Relaxed surfaces of CuGeP14 (P-1)

Miller indices refer to the conventional cell with roughly a = 9.8 Å, b = 7.2 Å, c = 10.6 Å, alpha = 93.8°, beta = 101.1°, gamma = 90.3°. A slab's termination, or an adsorbate's site, needn't be the most stable one. Unless it was free, the lattice is the bulk crystal's, which may come from another functional.

A (001) slab (4 Cu, 4 Ge and 56 P atoms), relaxed in r2SCAN:
64
Lattice="7.2004 0 0 -0.0015 9.8239 0 0 0 32.2696" pbc="T T F"
Ge 1.576 7.415 6.878
P 4.042 7.387 7.379
P 1.504 0.973 7.567
P 3.771 0.913 7.702
P 1.492 4.108 7.66
P 3.752 4.168 7.814
P 0.796 8.986 8.508
P 0.776 5.93 8.56
P 4.222 8.944 8.897
P 4.178 5.944 9.039
P 0.966 2.498 9.092
P 4.161 2.504 9.227
P 2.332 8.638 10.05
P 2.266 6.323 10.157
Cu 6.192 2.462 10.255
P 2.488 2.473 10.617
P 6.131 0.418 11.343
Cu 2.451 0.434 11.708
P 6.299 4.119 11.885
P 6.46 6.442 11.892
P 4.479 0.411 12.752
P 0.471 0.393 12.855
P 4.517 6.823 12.935
P 4.41 3.781 13.039
P 0.631 3.73 13.426
P 0.698 6.836 13.569
P 4.884 8.588 14.194
P 4.878 2.014 14.271
P 7.139 1.928 14.386
P 7.133 8.692 14.378
P 4.538 5.345 14.574
Ge 6.896 5.228 14.968
Ge 0.303 4.596 17.301
P 2.66 4.479 17.695
P 0.066 1.131 17.892
P 0.06 7.896 17.884
P 2.321 7.81 17.998
P 2.315 1.236 18.075
P 6.501 2.988 18.7
P 6.568 6.094 18.844
P 2.789 6.043 19.231
P 2.682 3.001 19.335
P 6.728 9.431 19.415
P 2.72 9.413 19.518
P 0.739 3.382 20.377
P 0.9 5.705 20.385
Cu 4.748 9.389 20.562
P 1.068 9.406 20.927
P 4.711 7.351 21.653
Cu 1.007 7.361 22.015
P 4.933 3.501 22.113
P 4.867 1.186 22.22
P 3.038 7.32 23.043
P 3.02 3.879 23.231
P 6.233 7.326 23.177
P 2.977 0.879 23.373
P 6.422 3.894 23.709
P 6.403 0.838 23.762
P 3.447 5.656 24.455
P 5.707 5.715 24.609
P 3.428 8.911 24.568
P 5.695 8.851 24.703
P 3.157 2.437 24.89
Ge 5.623 2.409 25.392
